Relaxed structures: P42/mnm TiO2(100) on Pnma SnSe(100)

4 cells of TiO2(100) on 3 of SnSe(100), with [010] along [001]; the film is strained by +4.3% and +0.4% in the plane and −2.5% along its normal. The learned potential PET-MAD placed the film on the substrate, for up to three pairs of terminations. DFT then relaxed up to 6 Å on each side of the interface, with the rest of the substrate held and the rest of the film rigid, and the same atoms of each slab alone.

The interface (64 O, 24 Se, 24 Sn and 32 Ti atoms), relaxed in r2SCAN+rVV10:
144
Lattice="0 4.6081 0 -12.3366 0 0 0 0 53.76" pbc="T T F"
Sn -9.268 4.126 6.658
Sn -5.156 4.126 6.658
Sn -1.044 4.126 6.658
Se -11.324 2.27 6.963
Se -7.212 2.27 6.963
Se -3.1 2.27 6.963
Se -9.27 4.575 9.36
Se -5.158 4.575 9.36
Se -1.046 4.575 9.36
Sn -11.327 1.81 9.662
Sn -7.215 1.81 9.662
Sn -3.103 1.81 9.662
Sn -9.252 2.869 12.421
Sn -5.14 2.869 12.421
Sn -1.028 2.869 12.421
Se -11.309 0.089 12.757
Se -7.196 0.089 12.757
Se -3.084 0.089 12.757
Se -9.252 2.393 15.146
Se -5.14 2.393 15.146
Se -1.028 2.393 15.146
Sn -11.309 0.565 15.482
Sn -7.196 0.565 15.482
Sn -3.084 0.565 15.482
Sn -9.252 4.043 18.165
Sn -5.14 4.043 18.165
Sn -1.028 4.043 18.165
Se -11.309 2.216 18.5
Se -7.196 2.216 18.5
Se -3.084 2.216 18.5
Se -9.252 4.519 20.889
Se -5.14 4.519 20.889
Se -1.028 4.519 20.889
Sn -11.309 1.739 21.225
Sn -7.196 1.739 21.225
Sn -3.084 1.739 21.225
Sn -1.021 2.845 23.945
Sn -9.231 2.842 23.97
Sn -5.148 2.841 23.968
Se -11.291 0.074 24.208
Se -7.189 0.084 24.188
Se -3.087 0.074 24.207
Se -1.018 2.392 26.632
Se -9.241 2.381 26.681
Se -5.135 2.381 26.677
Sn -11.301 0.509 26.925
Sn -7.188 0.512 26.944
Sn -3.072 0.51 26.922
O -1.049 1.248 29.646
O -10.325 1.28 29.62
O -7.215 1.323 29.577
O -4.11 1.277 29.623
Ti -8.771 1.788 30.541
Ti -5.662 1.788 30.543
Ti -11.856 1.776 30.574
Ti -2.579 1.776 30.575
O -10.293 2.962 31.351
O -7.217 2.959 31.351
O -4.14 2.962 31.351
O -1.048 2.963 31.353
O -11.843 0.551 31.891
O -8.756 0.556 31.856
O -5.678 0.556 31.858
O -2.591 0.55 31.892
Ti -10.304 4.137 32.776
Ti -7.225 4.141 32.763
Ti -4.145 4.138 32.777
Ti -1.056 4.137 32.787
O -11.843 3.34 33.635
O -2.595 3.34 33.636
O -8.76 3.352 33.634
O -5.679 3.351 33.634
O -10.299 1.044 34.104
O -7.218 1.049 34.102
O -4.136 1.044 34.104
O -1.05 1.039 34.108
Ti -11.845 1.869 35.009
Ti -8.76 1.869 35.009
Ti -5.676 1.869 35.009
Ti -2.592 1.869 35.009
O -10.302 2.76 35.891
O -7.218 2.76 35.891
O -4.134 2.76 35.891
O -1.05 2.76 35.891
O -11.845 0.457 36.365
O -8.761 0.457 36.365
O -5.676 0.457 36.365
O -2.592 0.457 36.365
Ti -10.303 4.173 37.246
Ti -7.218 4.173 37.246
Ti -4.134 4.173 37.246
Ti -1.05 4.173 37.246
O -11.845 3.281 38.128
O -8.761 3.281 38.128
O -5.676 3.281 38.128
O -2.592 3.281 38.128
O -10.303 0.977 38.603
O -7.219 0.977 38.603
O -4.135 0.977 38.603
O -1.05 0.977 38.603
Ti -11.845 1.869 39.484
Ti -8.76 1.869 39.484
Ti -5.676 1.869 39.484
Ti -2.592 1.869 39.484
O -10.302 2.76 40.366
O -7.218 2.76 40.366
O -4.134 2.76 40.366
O -1.05 2.76 40.366
O -11.845 0.457 40.84
O -8.761 0.457 40.84
O -5.676 0.457 40.84
O -2.592 0.457 40.84
Ti -10.303 4.173 41.721
Ti -7.218 4.173 41.721
Ti -4.134 4.173 41.721
Ti -1.05 4.173 41.721
O -11.844 3.36 42.617
O -8.76 3.36 42.617
O -5.676 3.36 42.617
O -2.591 3.36 42.617
O -10.305 1.047 43.087
O -7.221 1.047 43.087
O -4.137 1.047 43.087
O -1.052 1.047 43.087
Ti -11.861 1.82 43.961
Ti -8.777 1.82 43.961
Ti -5.693 1.82 43.961
Ti -2.608 1.82 43.961
O -10.3 2.851 44.858
O -7.216 2.851 44.858
O -4.132 2.851 44.858
O -1.048 2.851 44.858
O -11.838 0.668 45.38
O -8.754 0.668 45.38
O -5.67 0.668 45.38
O -2.586 0.668 45.38
Ti -10.308 4.066 46.188
Ti -7.223 4.066 46.188
Ti -4.139 4.066 46.188
Ti -1.055 4.066 46.188
O -11.847 3.593 47.115
O -8.763 3.593 47.115
O -5.678 3.593 47.115
O -2.594 3.593 47.115

The strained slab of P42/mnm TiO2(100) alone (64 O and 32 Ti atoms), relaxed in r2SCAN+rVV10:
96
Lattice="0 4.6081 0 -12.3366 0 0 0 0 30.72" pbc="T T F"
O -10.303 1.252 6.613
O -7.219 1.252 6.613
O -4.135 1.252 6.613
O -1.051 1.252 6.613
Ti -11.847 1.724 7.538
Ti -8.763 1.724 7.538
Ti -5.678 1.724 7.538
Ti -2.594 1.724 7.538
O -10.301 2.915 8.361
O -7.217 2.915 8.361
O -4.133 2.916 8.36
O -1.049 2.916 8.361
O -11.845 0.506 8.873
O -8.761 0.506 8.873
O -5.677 0.506 8.873
O -2.592 0.506 8.873
Ti -10.306 4.091 9.763
Ti -7.222 4.092 9.762
Ti -4.138 4.092 9.762
Ti -1.054 4.093 9.761
O -11.845 3.311 10.643
O -8.761 3.311 10.643
O -5.677 3.311 10.643
O -2.593 3.311 10.643
O -10.302 1.012 11.109
O -7.218 1.012 11.109
O -4.134 1.012 11.109
O -1.05 1.012 11.109
Ti -11.845 1.834 12.003
Ti -8.76 1.834 12.003
Ti -5.676 1.834 12.003
Ti -2.592 1.834 12.003
O -10.302 2.725 12.885
O -7.218 2.725 12.885
O -4.134 2.725 12.885
O -1.05 2.725 12.885
O -11.845 0.421 13.359
O -8.761 0.421 13.359
O -5.676 0.421 13.359
O -2.592 0.421 13.359
Ti -10.303 4.138 14.241
Ti -7.218 4.138 14.241
Ti -4.134 4.138 14.241
Ti -1.05 4.138 14.241
O -11.845 3.246 15.122
O -8.761 3.246 15.122
O -5.676 3.246 15.122
O -2.592 3.246 15.122
O -10.303 0.942 15.597
O -7.219 0.942 15.597
O -4.135 0.942 15.597
O -1.05 0.942 15.597
Ti -11.845 1.834 16.478
Ti -8.76 1.834 16.478
Ti -5.676 1.834 16.478
Ti -2.592 1.834 16.478
O -10.302 2.725 17.36
O -7.218 2.725 17.36
O -4.134 2.725 17.36
O -1.05 2.725 17.36
O -11.845 0.421 17.834
O -8.761 0.421 17.834
O -5.676 0.421 17.834
O -2.592 0.421 17.834
Ti -10.303 4.138 18.715
Ti -7.218 4.138 18.715
Ti -4.134 4.138 18.715
Ti -1.05 4.138 18.715
O -11.844 3.325 19.611
O -8.76 3.325 19.611
O -5.676 3.325 19.611
O -2.591 3.325 19.611
O -10.305 1.012 20.081
O -7.221 1.012 20.081
O -4.137 1.012 20.081
O -1.052 1.012 20.081
Ti -11.861 1.785 20.955
Ti -8.777 1.785 20.955
Ti -5.693 1.785 20.955
Ti -2.608 1.785 20.955
O -10.3 2.815 21.852
O -7.216 2.815 21.852
O -4.132 2.815 21.852
O -1.048 2.815 21.852
O -11.838 0.633 22.374
O -8.754 0.633 22.374
O -5.67 0.633 22.374
O -2.586 0.633 22.374
Ti -10.308 4.03 23.182
Ti -7.223 4.03 23.182
Ti -4.139 4.03 23.182
Ti -1.055 4.03 23.182
O -11.847 3.558 24.109
O -8.763 3.558 24.109
O -5.678 3.558 24.109
O -2.594 3.558 24.109
